Relaxed surfaces of CrFe3V4O16 (P2/m)

Miller indices refer to the conventional cell with roughly a = 6.1 Å, b = 5.6 Å, c = 8.3 Å, beta = 90.0°. A slab's termination, or an adsorbate's site, needn't be the most stable one. Unless it was free, the lattice is the bulk crystal's, which may come from another functional.

A (001) slab with OH added as an adsorbate (2 Cr, 6 Fe, 1 H, 33 O and 8 V atoms, net moment 5 μB), relaxed in r2SCAN with the first 30 atoms held:
50
Lattice="6.1203 0 0 0 11.1798 0 0 0 22.8017" pbc="T T F"
O 4.537 1.364 6.135
O 4.537 4.226 6.135
O 4.516 6.959 6.14
O 4.516 9.811 6.14
Fe 4.628 2.795 7.222
V 4.527 5.592 7.179
Fe 4.655 8.385 7.231
V 4.527 11.178 7.179
O 0.232 2.795 7.981
O 0.271 8.385 7.96
O 3.197 0.004 8.23
O 3.035 2.795 8.234
O 3.197 5.586 8.23
O 5.854 5.598 8.228
O 5.854 11.171 8.228
O 3.065 8.385 8.258
V 1.547 2.795 9.004
V 1.567 8.385 9.007
O 1.472 1.336 9.99
O 1.472 4.254 9.99
O 1.477 6.925 9.993
O 1.477 9.844 9.993
Cr 0 0 10.151
Fe 3.06 0 10.151
Cr 0 5.59 10.151
Fe 3.06 5.59 10.151
O 4.643 1.335 10.309
O 4.643 4.255 10.309
O 4.648 6.926 10.312
O 4.648 9.844 10.312
V 4.628 2.791 11.306
V 4.599 8.388 11.305
O 0.154 11.139 11.821
O 2.891 0.019 12.071
O 3.157 2.782 12.102
O 0.204 5.595 12.06
O 2.875 5.598 12.056
O 3.108 8.415 12.065
O 5.968 2.684 12.313
O 5.911 8.501 12.343
Fe 1.558 2.644 13.146
V 1.536 5.613 13.092
Fe 1.525 8.607 13.121
H 5.302 0.043 13.324
V 2.977 0.021 13.734
O 4.685 0.036 14.102
O 1.54 4.202 14.083
O 1.529 7.044 14.053
O 2.111 1.375 14.335
O 2.133 9.833 14.329

A (001) slab with OH added as an adsorbate (2 Cr, 6 Fe, 1 H, 33 O and 8 V atoms, net moment 5 μB), relaxed in r2SCAN with the first 30 atoms held:
50
Lattice="6.1203 0 0 0 11.1798 0 0 0 22.8017" pbc="T T F"
O 4.537 1.364 6.135
O 4.537 4.226 6.135
O 4.516 6.959 6.14
O 4.516 9.811 6.14
Fe 4.628 2.795 7.222
V 4.527 5.592 7.179
Fe 4.655 8.385 7.231
V 4.527 11.178 7.179
O 0.232 2.795 7.981
O 0.271 8.385 7.96
O 3.197 0.004 8.23
O 3.035 2.795 8.234
O 3.197 5.586 8.23
O 5.854 5.598 8.228
O 5.854 11.171 8.228
O 3.065 8.385 8.258
V 1.547 2.795 9.004
V 1.567 8.385 9.007
O 1.472 1.336 9.99
O 1.472 4.254 9.99
O 1.477 6.925 9.993
O 1.477 9.844 9.993
Cr 0 0 10.151
Fe 3.06 0 10.151
Cr 0 5.59 10.151
Fe 3.06 5.59 10.151
O 4.643 1.335 10.309
O 4.643 4.255 10.309
O 4.648 6.926 10.312
O 4.648 9.844 10.312
V 4.601 2.797 11.297
V 4.483 8.38 11.319
O 3.004 8.401 11.889
O 3.138 2.827 12.115
O 0.241 5.625 12.063
O 2.896 5.676 12.09
O 0.29 11.119 12.082
O 2.962 11.173 12.089
O 5.946 2.803 12.287
O 5.609 8.29 12.637
Fe 1.528 2.857 13.105
V 1.55 5.766 13.097
V 1.625 11.102 13.108
O 1.608 1.341 14.088
O 1.573 4.374 14.108
Fe 0.36 8.567 14.146
O 1.401 7.151 14.184
O 1.673 9.769 14.248
H 4.328 9.307 14.748
O 5.224 9.318 15.117

A (001) slab (2 Cr, 6 Fe, 32 O and 8 V atoms, net moment 4 μB), relaxed in r2SCAN with the first 30 atoms held:
48
Lattice="6.1203 0 0 0 11.1798 0 0 0 22.8017" pbc="T T F"
O 4.537 1.364 6.135
O 4.537 4.226 6.135
O 4.516 6.959 6.14
O 4.516 9.811 6.14
Fe 4.628 2.795 7.222
V 4.527 5.592 7.179
Fe 4.655 8.385 7.231
V 4.527 11.178 7.179
O 0.232 2.795 7.981
O 0.271 8.385 7.96
O 3.197 0.004 8.23
O 3.035 2.795 8.234
O 3.197 5.586 8.23
O 5.854 5.598 8.228
O 5.854 11.171 8.228
O 3.065 8.385 8.258
V 1.547 2.795 9.004
V 1.567 8.385 9.007
O 1.472 1.336 9.99
O 1.472 4.254 9.99
O 1.477 6.925 9.993
O 1.477 9.844 9.993
Cr 0 0 10.151
Fe 3.06 0 10.151
Cr 0 5.59 10.151
Fe 3.06 5.59 10.151
O 4.643 1.335 10.309
O 4.643 4.255 10.309
O 4.648 6.926 10.312
O 4.648 9.844 10.312
V 4.56 2.795 11.295
V 4.578 8.385 11.297
O 0.261 0.009 12.074
O 2.918 0.001 12.071
O 3.069 2.799 12.055
O 0.261 5.585 12.074
O 2.918 5.598 12.071
O 3.092 8.389 12.074
O 5.863 2.799 12.332
O 5.9 8.389 12.312
V 1.587 0.011 13.123
Fe 1.474 2.805 13.073
V 1.587 5.597 13.123
Fe 1.497 8.395 13.081
O 1.598 1.378 14.162
O 1.6 4.232 14.165
O 1.579 6.963 14.167
O 1.581 9.827 14.169

A (001) slab (2 Cr, 6 Fe, 32 O and 8 V atoms, net moment 4 μB), relaxed in HSE06+D4 with the first 30 atoms held:
48
Lattice="6.1203 0 0 0 11.1798 0 0 0 22.8017" pbc="T T F"
O 4.537 1.364 6.135
O 4.537 4.226 6.135
O 4.516 6.959 6.14
O 4.516 9.811 6.14
Fe 4.628 2.795 7.222
V 4.527 5.592 7.179
Fe 4.655 8.385 7.231
V 4.527 11.178 7.179
O 0.232 2.795 7.981
O 0.271 8.385 7.96
O 3.197 0.004 8.23
O 3.035 2.795 8.234
O 3.197 5.586 8.23
O 5.854 5.598 8.228
O 5.854 11.171 8.228
O 3.065 8.385 8.258
V 1.547 2.795 9.004
V 1.567 8.385 9.007
O 1.472 1.336 9.99
O 1.472 4.254 9.99
O 1.477 6.925 9.993
O 1.477 9.844 9.993
Cr 0 0 10.151
Fe 3.06 0 10.151
Cr 0 5.59 10.151
Fe 3.06 5.59 10.151
O 4.643 1.335 10.309
O 4.643 4.255 10.309
O 4.648 6.926 10.312
O 4.648 9.844 10.312
V 4.556 2.795 11.272
V 4.574 8.385 11.275
O 3.077 2.795 12.013
O 3.105 8.385 12.037
O 0.279 0.008 12.072
O 0.279 5.582 12.072
O 2.911 5.593 12.066
O 2.911 11.176 12.066
O 5.843 2.795 12.298
O 5.878 8.385 12.28
Fe 1.468 2.795 13.032
Fe 1.493 8.385 13.042
V 1.592 0.002 13.106
V 1.592 5.588 13.106
O 1.6 1.367 14.122
O 1.6 4.223 14.122
O 1.586 6.951 14.126
O 1.586 9.819 14.126

A (001) slab with OH added as an adsorbate (2 Cr, 6 Fe, 1 H, 33 O and 8 V atoms, net moment 5 μB), relaxed in HSE06+D4 with the first 30 atoms held:
50
Lattice="6.1203 0 0 0 11.1798 0 0 0 22.8017" pbc="T T F"
O 4.537 1.364 6.135
O 4.537 4.226 6.135
O 4.516 6.959 6.14
O 4.516 9.811 6.14
Fe 4.628 2.795 7.222
V 4.527 5.592 7.179
Fe 4.655 8.385 7.231
V 4.527 11.178 7.179
O 0.232 2.795 7.981
O 0.271 8.385 7.96
O 3.197 0.004 8.23
O 3.035 2.795 8.234
O 3.197 5.586 8.23
O 5.854 5.598 8.228
O 5.854 11.171 8.228
O 3.065 8.385 8.258
V 1.547 2.795 9.004
V 1.567 8.385 9.007
O 1.472 1.336 9.99
O 1.472 4.254 9.99
O 1.477 6.925 9.993
O 1.477 9.844 9.993
Cr 0 0 10.151
Fe 3.06 0 10.151
Cr 0 5.59 10.151
Fe 3.06 5.59 10.151
O 4.643 1.335 10.309
O 4.643 4.255 10.309
O 4.648 6.926 10.312
O 4.648 9.844 10.312
V 4.599 2.797 11.276
V 4.49 8.38 11.296
O 3.039 8.401 11.876
O 3.153 2.826 12.084
O 0.25 5.619 12.068
O 2.88 5.681 12.086
O 0.303 11.11 12.093
O 2.95 11.169 12.087
O 5.932 2.801 12.25
O 5.621 8.285 12.594
Fe 1.526 2.861 13.069
V 1.546 5.769 13.08
V 1.626 11.104 13.094
O 1.608 1.343 14.048
O 1.573 4.38 14.071
O 1.393 7.158 14.148
Fe 0.363 8.571 14.095
O 1.668 9.771 14.222
H 4.342 9.32 14.656
O 5.23 9.335 15.039
